Relaxed surfaces of BaSr3In6Ga2Ge15 (R3)

Miller indices refer to the conventional cell with roughly a = 15.8 Å, c = 19.3 Å. A slab's termination, or an adsorbate's site, needn't be the most stable one. Unless it was free, the lattice is the bulk crystal's, which may come from another functional.

A (11-20) slab (4 Ba, 8 Ga, 60 Ge, 24 In and 12 Sr atoms), relaxed in r2SCAN with the first 50 atoms held:
108
Lattice="11.1685 0 0 -0.0746 15.768 0 0 0 31.5195" pbc="T T F"
Ge 5.511 12.441 12.244
Sr 5.659 5.437 12.386
Ge 7.649 8.727 12.69
Ge 2.139 14.813 12.749
Ge 8.894 14.934 12.906
Ge 3.416 8.813 12.978
Ge 3.622 2.99 13.545
In 9.073 10.837 13.547
Ge 2.176 4.989 13.578
Ge 7.524 12.964 13.624
Ba 5.593 0.013 13.687
Ge 7.642 2.925 13.687
Ge 9.053 4.93 13.687
Ba -0.028 7.897 13.687
Ga 2.006 10.789 13.687
Ge 3.466 12.863 13.687
In 2.164 1.033 14.565
Ge 3.399 6.93 14.635
Ga 8.953 0.969 14.69
In 7.662 6.974 14.75
Sr 5.633 10.4 14.965
Ga 5.547 3.365 15.088
In 0.085 4.447 15.159
Ge 11.082 1.827 15.709
Ge 5.424 5.808 15.659
Sr 0.815 13.79 15.81
Ge 1.109 10.436 16.024
Ge 9.775 10.302 16.122
Ge 4.183 13.376 16.067
In 6.872 13.436 16.184
Ge 3.568 15.747 16.542
Ge 7.601 0.19 16.637
In 1.956 7.987 16.686
Ge 9.157 7.935 16.752
Ge 5.537 1.58 16.89
Sr 8.501 3.438 16.994
Ge 11.032 6.347 17.072
Ge 8.251 11.677 17.603
In 2.786 11.711 17.68
Ge 11.155 1.473 18.214
Sr 2.662 4.632 18.196
In 5.665 6.428 18.221
Ge 9.04 0.159 18.641
In 2.116 15.732 18.737
Ge 3.516 7.926 18.805
Ge 7.764 7.933 18.788
In 9.71 13.391 19.062
Ge 4.394 10.242 19.175
Ga 6.93 10.25 19.193
Ge 1.238 13.238 19.209
Ge 1.241 2.732 8.04
Ge 8.37 8.402 8.321
Sr 10.891 5.773 8.405
In 7.265 5.961 8.517
Ge 6.15 9.735 8.729
Ge 10.161 2.336 8.793
Ge 11.026 13.943 8.946
In 1.664 0.274 9.011
Ge 4.795 5.903 9.221
Ge 4.283 8.228 9.187
Ge 9.647 0.036 9.422
Ge 8.428 3.792 9.715
In 2.967 4.096 9.745
In 5.644 14.063 9.925
Sr 8.523 11.597 9.999
Ge 11.098 9.65 10.114
Sr 2.661 12.305 10.408
In 2.063 8.104 10.718
Ge 9.12 8.104 10.707
Ge 3.551 15.736 10.827
Ge 7.621 15.756 10.901
Ge 4.413 2.367 11.231
Ga 6.982 2.371 11.254
Ge 1.299 5.522 11.301
In 9.752 5.553 11.309
In 5.521 9.736 11.471
In 11.02 13.827 11.727
Sr 10.668 2.355 12.108
Ge 0.108 11.139 12.12
Sr 10.577 9.917 19.167
In 5.514 1.982 19.472
In 11.048 5.954 19.72
Sr 4.672 13.776 19.838
Ge 0.086 3.269 19.965
Ge 5.69 4.617 20.214
Ge 7.765 0.96 20.593
Ge 2.279 6.852 20.686
Ge 8.885 7.001 20.831
Ge 3.47 0.819 20.932
Ga 2.286 2.957 21.064
In 8.945 3.276 21.249
Ba 5.577 7.98 21.543
Ge 3.578 10.822 21.493
Ba -0.037 15.635 21.51
Ge 3.592 4.93 21.611
Ge 7.667 10.82 21.583
Ge 2.095 12.822 21.551
Ge 9.054 12.859 21.619
Ge 7.413 5.273 22.06
In 7.294 14.705 22.25
In 1.796 8.911 22.279
Ga 9.24 8.99 22.306
Ga 5.599 11.793 22.548
Sr 5.644 2.551 22.654
Ge 3.035 14.888 22.8
In -0.021 11.848 22.872
Ge 5.22 13.973 23.595
Ge 11.014 9.456 23.903

A (11-20) slab (4 Ba, 8 Ga, 60 Ge, 24 In and 12 Sr atoms), relaxed in r2SCAN with the first 55 atoms held:
108
Lattice="11.1685 0 0 -0.0746 15.768 0 0 0 32.5907" pbc="T T F"
Sr 5.659 5.437 12.172
Ge 7.649 8.727 12.476
Ge 2.139 14.813 12.535
Ge 8.894 14.934 12.692
Ge 3.416 8.813 12.765
Ge 3.622 2.99 13.332
In 9.073 10.837 13.334
Ge 2.176 4.989 13.364
Ge 7.524 12.964 13.41
Ba 5.593 0.013 13.473
Ge 7.642 2.925 13.473
Ge 9.053 4.93 13.473
Ba -0.028 7.897 13.473
Ga 2.006 10.789 13.473
Ge 3.466 12.863 13.473
In 2.164 1.033 14.352
Ge 3.399 6.93 14.421
Ga 8.953 0.969 14.476
In 7.662 6.974 14.536
Sr 5.633 10.4 14.751
Ga 5.547 3.365 14.875
In 0.085 4.447 14.945
Ge 5.424 5.808 15.446
Ge 11.082 1.827 15.495
Sr 0.815 13.79 15.597
Ge 1.109 10.436 15.81
Ge 9.775 10.302 15.908
Ge 4.183 13.376 15.854
In 6.872 13.436 15.971
Ge 3.568 15.747 16.329
Ge 7.601 0.19 16.424
Ge 9.157 7.935 16.539
In 1.956 7.987 16.473
Ge 5.537 1.58 16.676
Sr 8.501 3.438 16.78
Ge 11.032 6.347 16.858
Ge 8.251 11.677 17.389
In 2.786 11.711 17.466
Ge 11.155 1.473 18.001
Sr 2.662 4.632 17.982
In 5.665 6.428 18.008
Ge 9.04 0.159 18.428
In 2.116 15.732 18.524
Ge 3.516 7.926 18.591
Ge 7.764 7.933 18.575
In 9.71 13.391 18.849
Ge 4.394 10.242 18.962
Ga 6.93 10.25 18.979
Ge 1.238 13.238 18.996
In 5.52 1.929 19.294
Sr 10.306 10.025 19.378
In 11.032 5.909 19.48
Ge 0.142 3.258 19.755
Ge 5.549 4.557 19.941
Sr 5.622 13.321 20.083
Ge 1.234 2.552 7.433
In 1.642 0.163 8.557
Ge 10.336 2.314 8.741
Ge 11.087 13.802 8.702
Ge 9.665 15.704 9.107
In 2.482 3.548 9.54
Ge 8.529 3.701 9.471
Ge 11.107 9.641 9.967
Sr 2.523 12.19 10.287
In 5.574 14.301 10.292
Ge 7.811 0.009 10.649
Ge 3.446 0.09 10.579
In 1.988 7.98 10.628
Ge 9.332 8.147 10.734
In 9.822 5.546 10.86
In 5.403 9.637 10.948
Ge 4.472 2.416 11.006
Ga 7.069 2.358 11.031
Ge 1.383 5.407 11.06
In 10.986 13.837 11.469
Ge 0.069 11.161 11.932
Sr 10.659 2.327 12.052
Ge 5.508 12.277 12.058
Ge 7.896 1.092 20.504
Ge 2.191 6.957 20.48
Ge 8.886 7.005 20.62
Ge 3.53 0.754 20.732
Ga 2.313 2.914 20.916
Ba 5.58 7.917 21.192
Ge 7.623 10.839 21.337
Ge 3.645 10.892 21.267
Ge 2.298 12.96 21.259
Ge 9.033 12.877 21.429
Ba 0.057 15.696 21.372
Ge 3.507 5.026 21.482
Ge 7.535 5.064 21.47
In 9.411 3.065 21.842
In 7.436 14.883 22.314
Ga 8.892 8.804 22.405
In 2.181 8.967 22.352
In 0.186 11.849 22.42
Sr 5.596 2.645 22.536
Ge 3.312 14.842 22.663
Ga 5.542 11.311 22.8
Sr 0.114 6.357 22.953
Ge 11.014 9.528 23.579
Ge 5.448 13.761 23.637
In 6.503 5.938 23.971
Ge 3.853 5.246 24.06
Ge 3.763 7.765 24.19
Ge 5.709 9.157 24.325
Sr 8.293 11.225 24.362
Ge 7.92 8.076 24.742

A (10-11) slab (2 Ba, 4 Ga, 30 Ge, 12 In and 6 Sr atoms), relaxed in r2SCAN with the first 20 atoms held:
54
Lattice="11.1685 0 0 -0.0373 11.1684 0 0 0 26.2464" pbc="T T F"
Ge 2.139 5.518 11.266
Ge 8.894 5.492 11.462
In 2.749 11.004 12.549
Ge 8.213 11.035 12.471
Ge 4.183 2.153 12.59
Ba 5.518 5.537 12.613
Ge 4.356 8.908 12.565
Ga 6.893 8.901 12.583
In 6.872 2.113 12.716
Sr 0.815 2.627 12.702
Sr 10.269 8.461 12.705
Ga 8.878 5.502 13.999
In 2.09 5.635 13.956
Ge 3.568 3.491 14.605
Ge 3.547 7.739 14.622
In 9.71 0.043 14.715
Ge 7.568 7.593 14.676
Ge 1.201 10.999 14.71
Ge 7.526 3.572 14.822
Ge 11.007 5.386 15.326
Ge 0.153 3.492 7.777
Sr 2.748 5.479 8.122
Ge 11.023 7.58 8.088
In 5.742 6.854 8.706
Ge 5.509 3.915 8.994
In 9.406 2.344 9.129
Ga 1.597 2.291 9.335
Ge 9.461 8.696 9.484
In 1.638 8.95 9.478
In 10.981 5.397 9.791
Sr 5.85 0.799 10.041
Ge 9.638 11.028 10.347
Ge 1.05 0.176 10.491
Ge 3.502 3.434 10.543
Ge 7.479 3.597 10.52
Ge 3.642 7.521 10.558
Ge 7.633 7.505 10.618
Sr 5.593 10.482 15.066
Ge 5.452 4.337 16.067
Ga 5.468 6.978 16.054
Ge 2.225 9.233 16.08
In 2.029 2.05 16.195
Ge 8.854 9.073 16.225
Ge 9.035 2.208 16.27
In 0.021 7.773 16.46
Ge 11.024 3.574 17.08
Sr 8.331 5.468 17.19
Ge 3.777 10.081 17.818
In 5.496 2.309 17.932
Ba 11.085 0.187 18.03
In 7.281 10.264 18.126
Ge 5.432 8.393 18.212
Ge 3.196 1.155 18.525
Ge 7.983 1.63 18.524

A (02-21) slab (4 Ba, 8 Ga, 60 Ge, 24 In and 12 Sr atoms), relaxed in r2SCAN with the first 41 atoms held:
108
Lattice="15.7682 0 0 -7.8312 13.686 0 0 0 28.5333" pbc="T T F"
In -2.371 8.818 11.94
In 7.978 4.679 11.959
Ge 0.86 11.407 11.991
Ge 1.473 7.194 12.05
Sr 10.373 0.674 12.686
Ga 3.339 0.843 12.718
Sr 10.029 8.65 12.707
Ge 5.097 12.032 12.692
Ge 13.356 2.483 12.756
Ge -0.038 3.25 12.795
Ge -4.942 12.011 12.785
Ge 7.06 10.492 12.904
Ge 5.783 1.264 13.12
In 5.91 8.133 13.199
In 11.697 4.561 13.26
In 2.963 10.732 13.519
Sr 4.619 4.988 13.59
Ge -2.537 6.702 13.618
Ge 3.258 8.074 13.577
Ge -2.944 10.852 13.606
In -0.046 5.704 13.747
In -0.894 12.593 13.675
Ge 1.554 1.899 14.178
In 13.403 0.356 14.406
Ga 8.864 11.529 14.355
Ge 7.909 4.631 14.59
Ba 0.013 9.137 14.82
Ge 0.154 0.074 15.161
Ge 6.919 6.8 15.326
In 6.401 2.545 15.352
Ge 10.221 4.12 15.406
Ge -2.906 7.286 15.997
Ga 2.895 7.466 16.004
Ge 2.424 11.649 16.025
Sr -4.434 13.219 15.981
In -3.437 9.909 16.077
Ge 0.913 5.913 16.235
Ge 0.06 12.527 16.175
In 1.903 3.425 16.306
Ge 11.638 0.058 16.356
Ge 9.712 10.377 16.42
In 6.251 11.333 8.42
Ge 7.913 13.57 8.456
Ge -1.036 2.185 8.593
Ba 7.882 4.433 8.58
Ga 0.949 7.733 8.756
In -1.672 8.588 8.773
Ge 0.681 10.209 8.797
Ge -5.481 13.294 8.874
Ge 5.131 2.426 9.135
Ge 10.29 7.045 9.282
In 4.372 4.986 9.642
Ge 8.81 1.337 9.808
Ge -4.092 9.115 9.841
In 1.977 12.521 9.798
Ga 10.748 2.752 10.049
Ge 1.862 5.792 10.012
In 0.912 3.224 10.193
Ge 8.145 7.887 10.19
Ge 3.024 1.592 10.28
Ge 12.943 1.613 10.302
Ge 4.705 12.769 10.299
Sr 3.839 9.37 10.407
Ga -5.516 11.239 10.372
Sr -1.961 4.991 10.481
Ge 7.919 10.302 10.515
Sr -2.507 12.913 10.535
Ge 10.43 5.072 10.878
Ge 6.229 6.599 10.931
Ge 6.829 2.319 11.044
Ge 0.168 9.181 11.155
Ba 0.002 0.015 11.691
Sr 5.838 10.967 16.209
Sr -2.09 4.071 16.369
Ge 4.515 3.78 16.718
Ga 10.185 2.043 16.802
Ge 10.829 6.145 16.8
Ge 4.983 6.292 16.886
In 8.743 7.978 16.904
Ge 7.858 1.148 17.08
Ge 2.532 9.552 17.376
Ge 0.081 0.072 17.634
Ge -0.949 6.88 17.612
Ge -1.539 11.235 17.576
Ba 7.839 4.492 18.269
Ge 0.557 2.386 18.432
In 0.089 9.256 18.371
Ge -6.401 11.806 18.496
In 5.517 13.443 18.575
Ge 4.835 2.209 18.665
Ge 11.205 2.914 18.941
Sr 2.695 4.95 19.079
Ga 11.486 5.332 19.108
Sr 2.156 13.385 19.132
In 4.373 9.069 19.249
In -2.464 13.07 19.328
Ge 5.355 6.591 19.398
Ge 7.541 7.839 19.428
Sr -3.635 9.458 19.438
Ge 7.12 1.429 19.497
Ge 9.895 7.207 19.515
In 2.624 1.261 19.806
Ge -1.992 6.231 19.844
In 7.391 10.521 19.775
In -1.444 3.601 19.897
Ge 4.986 11.395 20.265
Ge 12.631 1.623 20.357
Ge -4.848 12.354 20.446

A (2-1-13) slab (6 Ba, 12 Ga, 90 Ge, 36 In and 18 Sr atoms), relaxed in r2SCAN with the first 67 atoms held:
162
Lattice="11.1685 0 0 -0.0373 25.0068 0 0 0 30.691" pbc="T T F"
Ge 1.238 6.44 12.143
In 9.71 6.628 12.242
In 0.047 2.491 12.5
Ge 9.016 4.04 12.494
Ge 2.139 4.162 12.515
Sr 5.622 5.434 12.565
Ba 5.518 12.482 12.815
Ge 0.068 22.558 12.888
Sr 5.595 19.566 13.099
Ga 1.969 20.901 13.066
In 9.035 21.049 13.068
Ge 9.738 18.437 13.371
Ge 1.072 18.572 13.468
Sr 2.587 24.674 13.633
Ge 3.568 9.762 13.683
Ge 5.386 2.445 13.949
Ge 7.526 9.738 13.914
Ga 8.878 11.832 14.039
In 2.09 11.97 14.06
Sr 10.269 15.057 14.203
Ge 5.474 22.791 14.179
Ge 4.356 15.52 14.277
Ga 6.893 15.506 14.29
In 2.116 7.674 14.361
Ge 8.965 7.827 14.516
Ge 3.361 3.771 14.691
In 7.625 3.676 14.769
Ge 10.995 1.274 14.906
Ge 3.428 21.555 15.034
Ge 8.213 17.465 15.143
Ge 7.486 21.647 15.11
Ge 11.007 11.135 15.175
In 2.749 17.402 15.2
In 5.628 0.209 15.345
Ba 11.103 4.975 15.309
Ge 5.463 9.937 15.312
In 10.957 23.655 15.317
Ge 11.08 8.646 15.628
Ge 7.568 13.4 15.579
Ge 3.547 13.555 15.596
Ge 7.612 6.183 15.783
Ge 3.379 5.937 15.955
Ge 9.12 2.078 16.312
In 1.918 2.157 16.34
Ge 4.145 19.458 16.271
Ga 5.472 12.209 16.439
In 6.835 19.366 16.365
In 5.445 7.562 16.469
Sr 0.777 19.832 16.583
Ge 2.102 23.06 16.589
Ge 8.856 22.949 16.753
Ge 3.479 0.127 16.95
Ge 7.727 0.145 16.952
Sr 8.426 10.424 17.108
Ge 1.201 16.433 17.131
In 9.673 16.62 17.23
In 0.01 12.483 17.488
Ge 8.979 14.033 17.482
Ge 2.102 14.154 17.503
Sr 5.584 15.427 17.553
Ba 5.481 22.475 17.803
Ge 0.068 7.544 17.876
Sr 5.595 4.552 18.087
Ga 1.969 5.887 18.054
In 9.035 6.035 18.056
Ge 9.738 3.423 18.359
Ge 1.072 3.558 18.456
Ge 0.3 13.021 7.534
Ge 4.054 24.739 8.021
In 9.49 11.509 8.316
Ga 1.613 11.16 8.444
Ge 1.348 8.69 8.483
Sr 4.997 9.457 8.478
Ge 10.167 8.91 8.63
Ge 5.386 12.746 8.844
Sr 2.65 14.819 8.8
Ge 5.307 17.484 8.893
In 2.605 1.614 9.147
Ge 4.571 5.678 9.24
In 2.544 22.998 9.393
Ga 6.956 5.721 9.64
Ge 7.638 24.845 9.616
Ga 9.096 1.744 9.693
Ge 10.995 16.492 9.656
Ge 8.916 22.908 9.81
Sr 10.957 4.666 9.896
In 7.443 18.565 9.905
Ge 8.562 7.577 10.004
Ge 7.409 11.753 9.957
Ge 3.445 11.636 10.152
In 10.974 13.792 10.202
Ge 0.217 1.054 10.27
In 2.854 7.398 10.279
In 5.651 15.134 10.261
Ge 3.732 18.585 10.321
Ge 5.273 24.97 10.267
Ba 11.12 19.912 10.416
Ge 7.611 3.493 10.536
Ge 3.6 3.722 10.473
Ge 0.074 23.564 10.573
Ge 7.601 21.113 10.792
Ge 3.318 20.901 10.949
In 7.008 9.409 11.281
Ge 9.211 17.045 11.294
Ga 5.471 2.245 11.375
Ge 4.234 9.482 11.368
In 1.805 17.057 11.419
In 5.39 22.58 11.439
Ge 2.049 13.089 11.647
Ge 8.893 12.94 11.702
Sr 0.624 9.864 11.835
Ge 7.736 15.15 11.947
Ge 3.476 15.098 11.981
Sr 8.558 24.699 12.914
Sr 10.891 0.232 18.666
Sr 2.573 9.297 18.684
Ge 3.575 19.745 18.695
Ge 7.51 19.727 18.865
Ge 5.441 12.47 18.988
Ga 8.845 21.873 18.978
In 2.151 21.986 19.08
Ge 5.459 7.767 19.179
Ge 4.36 0.42 19.281
Ga 6.939 0.462 19.268
In 2.159 17.635 19.382
Ge 8.983 17.846 19.528
Ge 3.446 13.918 19.62
In 7.619 13.879 19.837
Ge -0.012 11.19 19.857
Ge 3.468 6.429 20.038
Ge 10.995 21.323 20.042
Ge 7.45 6.525 20.107
In 2.777 2.348 20.199
Ge 8.344 2.316 20.233
Ba 11.122 14.928 20.258
Ge 11.094 18.879 20.334
Ge 5.49 19.728 20.325
In 10.941 8.542 20.459
In 5.362 10.239 20.471
Ge 7.624 23.388 20.603
Ge 9.039 11.826 20.831
Ge 3.472 23.514 20.769
In 2.275 11.97 21.001
In 5.615 17.041 21.019
Ge 3.255 15.906 21.127
Ga 5.509 22.109 21.07
In 6.669 4.153 21.151
Ge 7.909 9.807 21.236
Ge 8.096 16.236 21.275
Sr 0.825 4.965 21.377
Ge 4.048 4.379 21.496
Ge 1.099 0.949 21.73
Ge 2.127 7.803 21.783
Sr 8.472 20.427 21.795
Ge 8.821 7.634 21.936
Sr 5.681 0.351 22.222
In 9.717 0.974 22.155
Ge 3.315 9.953 22.248
In 0.061 23.079 22.25
Ba 5.393 7.416 22.637
Ge 8.527 23.654 22.967
Ge 2.424 24.24 22.976

A (2-1-13) slab (6 Ba, 12 Ga, 90 Ge, 36 In and 18 Sr atoms), relaxed in r2SCAN with the first 67 atoms held:
162
Lattice="11.1685 0 0 -0.0373 25.0068 0 0 0 30.691" pbc="T T F"
Ge 1.238 6.44 12.143
In 9.71 6.628 12.242
In 0.047 2.491 12.5
Ge 9.016 4.04 12.494
Ge 2.139 4.162 12.515
Sr 5.622 5.434 12.565
Ba 5.518 12.482 12.815
Ge 0.068 22.558 12.888
Sr 5.595 19.566 13.099
Ga 1.969 20.901 13.066
In 9.035 21.049 13.068
Ge 9.738 18.437 13.371
Ge 1.072 18.572 13.468
Sr 2.587 24.674 13.633
Ge 3.568 9.762 13.683
Ge 5.386 2.445 13.949
Ge 7.526 9.738 13.914
Ga 8.878 11.832 14.039
In 2.09 11.97 14.06
Sr 10.269 15.057 14.203
Ge 5.474 22.791 14.179
Ge 4.356 15.52 14.277
Ga 6.893 15.506 14.29
In 2.116 7.674 14.361
Ge 8.965 7.827 14.516
Ge 3.361 3.771 14.691
In 7.625 3.676 14.769
Ge 10.995 1.274 14.906
Ge 3.428 21.555 15.034
Ge 8.213 17.465 15.143
Ge 7.486 21.647 15.11
Ge 11.007 11.135 15.175
In 2.749 17.402 15.2
In 5.628 0.209 15.345
Ba 11.103 4.975 15.309
Ge 5.463 9.937 15.312
In 10.957 23.655 15.317
Ge 11.08 8.646 15.628
Ge 7.568 13.4 15.579
Ge 3.547 13.555 15.596
Ge 7.612 6.183 15.783
Ge 3.379 5.937 15.955
Ge 9.12 2.078 16.312
In 1.918 2.157 16.34
Ge 4.145 19.458 16.271
Ga 5.472 12.209 16.439
In 6.835 19.366 16.365
In 5.445 7.562 16.469
Sr 0.777 19.832 16.583
Ge 2.102 23.06 16.589
Ge 8.856 22.949 16.753
Ge 3.479 0.127 16.95
Ge 7.727 0.145 16.952
Sr 8.426 10.424 17.108
Ge 1.201 16.433 17.131
In 9.673 16.62 17.23
In 0.01 12.483 17.488
Ge 8.979 14.033 17.482
Ge 2.102 14.154 17.503
Sr 5.584 15.427 17.553
Ba 5.481 22.475 17.803
Ge 0.068 7.544 17.876
Sr 5.595 4.552 18.087
Ga 1.969 5.887 18.054
In 9.035 6.035 18.056
Ge 9.738 3.423 18.359
Ge 1.072 3.558 18.456
Ge 0.297 13.027 7.552
Ge 4.105 24.701 8.106
In 9.488 11.512 8.333
Ge 1.382 8.685 8.44
Sr 4.887 9.469 8.445
Ga 1.604 11.166 8.462
Ge 10.207 8.933 8.677
Sr 2.639 14.846 8.819
Ge 5.378 12.75 8.869
Ge 5.357 17.521 8.937
Ge 7.674 24.668 9.093
In 2.628 1.575 9.2
Ge 4.595 5.655 9.244
Ge 9.058 22.637 9.196
In 2.493 23.067 9.494
Ga 9.003 1.598 9.598
Ga 6.999 5.666 9.651
Ge 10.982 16.507 9.659
Sr 10.926 4.576 9.91
Ge 8.567 7.581 10.003
Ge 7.406 11.759 9.968
In 7.411 18.705 10.007
Ge 3.429 11.642 10.178
In 10.963 13.807 10.215
Ge 0.154 1.088 10.252
In 2.861 7.371 10.273
In 5.649 15.15 10.264
Ge 3.739 18.584 10.34
Ba 11.113 19.985 10.349
Ge 5.48 24.958 10.253
Ge 7.66 3.428 10.529
Ge 3.622 3.708 10.496
Ge -0.033 23.582 10.543
Ge 7.656 21.267 10.78
Ge 3.324 20.9 10.957
In 7.001 9.407 11.267
Ge 9.192 17.079 11.284
Ga 5.522 2.24 11.367
Ge 4.235 9.476 11.37
In 1.792 17.073 11.419
In 5.373 22.574 11.432
Ge 8.885 12.957 11.714
Ge 2.037 13.107 11.664
Sr 0.657 9.84 11.813
Ge 7.733 15.168 11.947
Ge 3.476 15.108 11.983
Sr 8.396 24.36 12.323
Sr 10.939 0.251 18.593
Sr 2.601 9.294 18.66
Ge 3.571 19.754 18.697
Ge 7.486 19.718 18.875
Ge 5.429 12.467 18.992
Ga 8.826 21.87 18.97
In 2.147 21.996 19.084
Ge 5.471 7.759 19.187
Ge 4.356 0.44 19.279
Ga 6.94 0.461 19.26
In 2.201 17.611 19.368
Ge 3.438 13.918 19.627
Ge 8.92 17.818 19.557
Ge 0.014 11.19 19.841
In 7.618 13.859 19.841
Ge 10.982 21.276 20.011
Ge 3.474 6.438 20.053
Ge 7.446 6.502 20.114
Ge 11.08 18.856 20.142
Ge 8.334 2.325 20.243
In 2.769 2.372 20.22
Ba 11.127 14.914 20.237
Ge 5.472 19.735 20.34
In 10.948 8.551 20.434
In 5.415 10.221 20.471
Ge 7.616 23.393 20.612
Ge 9.063 11.805 20.827
Ge 3.476 23.531 20.76
In 2.301 11.953 21.029
In 5.611 17.053 21.038
Ge 3.253 15.9 21.143
Ga 5.498 22.125 21.084
In 6.639 4.14 21.167
Sr 0.752 5.05 21.314
Ge 7.95 9.781 21.313
Ge 8.08 16.197 21.307
Ge 4.021 4.404 21.551
Ge 1.089 0.925 21.71
Ge 2.129 7.836 21.779
Sr 8.433 20.473 21.783
Ge 8.869 7.579 21.924
Sr 5.679 0.416 22.193
In 9.714 0.984 22.159
Ge 3.366 9.944 22.268
In 0.09 23.078 22.256
Ba 5.409 7.414 22.651
Ge 8.558 23.634 22.954
Ge 2.441 24.25 22.973

A (01-12) slab (4 Ba, 8 Ga, 60 Ge, 24 In and 12 Sr atoms), relaxed in r2SCAN with the first 50 atoms held:
108
Lattice="11.1685 0 0 0 15.821 0 0 0 31.3115" pbc="T T F"
Sr 10.269 9.916 12.117
Ge 4.356 10.332 12.334
Ga 6.893 10.315 12.341
Ge 9.738 13.386 12.393
Ge 1.072 13.484 12.528
Sr 5.595 14.543 12.491
Ga 1.969 0 12.88
In 9.035 0.139 12.929
Ge 7.568 7.91 12.901
Ge 3.547 8.052 12.965
Ge 0.068 1.629 13.234
Ga 5.472 6.509 13.341
Sr 8.426 4.604 13.413
In 2.749 11.828 13.802
Ge 8.213 11.905 13.769
In 0.01 6.438 14.423
Ge 5.474 1.443 14.532
Sr 2.587 3.401 14.608
Ge 8.979 7.91 14.906
Ge 3.428 0 14.955
Ge 2.102 8.019 14.964
Ge 7.486 0.063 15.056
Ge 1.201 10.299 15.329
Sr 5.584 9.211 15.413
In 9.673 10.446 15.482
In 6.835 13.323 15.527
Ge 4.145 13.44 15.467
Ge 5.349 5.938 15.784
In 10.957 1.904 15.885
Sr 0.777 13.697 15.881
Ge 10.957 4.525 16.323
In 5.59 3.376 16.403
Ge 2.102 0.938 16.905
In 7.588 6.847 16.95
Ge 3.324 6.963 16.906
Ge 8.856 0.781 17.026
In 2.079 10.771 17.824
Ge 3.531 12.965 17.838
Ba 5.481 0 17.872
Ge 3.441 2.792 17.901
Ge 7.69 2.809 17.909
Ge 9.082 4.845 17.911
Ba 11.065 7.91 17.872
In 1.881 4.911 17.963
Ge 8.928 10.867 18.019
Ge 7.489 12.87 18.05
Ge 7.574 8.907 18.703
Ge 3.341 8.619 18.789
Ga 8.841 14.818 18.829
In 2.052 14.942 18.892
Ge 5.394 14.122 7.881
Ge 11.006 12.745 8.252
In 0.166 10.132 8.589
Sr 11.096 6.654 8.683
Ge 2.396 8.603 8.748
In 5.459 11.665 8.847
Ge 8.991 8.783 9.104
In 7.52 14.741 9.222
Ge 3.819 5.231 9.496
Ge 3.715 14.594 9.52
Ba 5.632 7.957 9.838
Ge 3.338 10.542 10.01
Ge 7.746 10.73 9.984
Ge 9.203 12.758 9.976
In 1.85 12.737 10.066
Ba 11.132 15.764 10.081
In 2.452 3.146 10.225
Ge 8.901 3.073 10.344
Ge 7.595 5.034 10.29
Ge 7.678 1.031 10.821
Ge 3.357 0.704 10.937
In 2.239 6.943 10.962
Ga 8.935 7.015 10.999
Ge 11.155 3.376 11.409
Ge 5.38 4.745 11.462
Ge 11.097 5.858 11.827
In 5.459 2.122 11.878
Ge 11.055 11.221 19.361
Ge 5.457 12.436 19.427
Sr 10.726 2.464 19.576
Ge 10.976 13.776 19.571
Sr 4.77 5.673 19.711
In 5.424 9.749 20.016
Ga 6.86 2.421 20.205
Ge 4.209 2.344 20.259
Ge 9.63 5.519 20.346
Ge 0.975 5.541 20.417
Ge 7.601 0.005 20.761
Ga 1.813 7.927 20.775
In 9.087 8.232 20.89
Ga 5.538 14.47 20.896
Ge 3.425 15.8 21.019
Sr 8.538 12.331 21.182
Sr 2.509 12.185 21.32
Ge 0.1 9.778 21.456
In 2.373 3.745 21.835
Ge 8.179 3.91 21.757
In 11.039 14.877 22.138
Ge 3.601 7.487 22.488
Ge 6.912 8.333 22.474
Ge 0.857 1.686 22.608
Ge 4.883 9.618 22.753
Sr 5.623 1.408 22.964
In 6.585 5.69 22.986
Ge 8.343 15.176 23.1
In 9.475 1.885 23.168
Ge 4.011 5.288 23.312
Ge 2.354 15.547 23.29
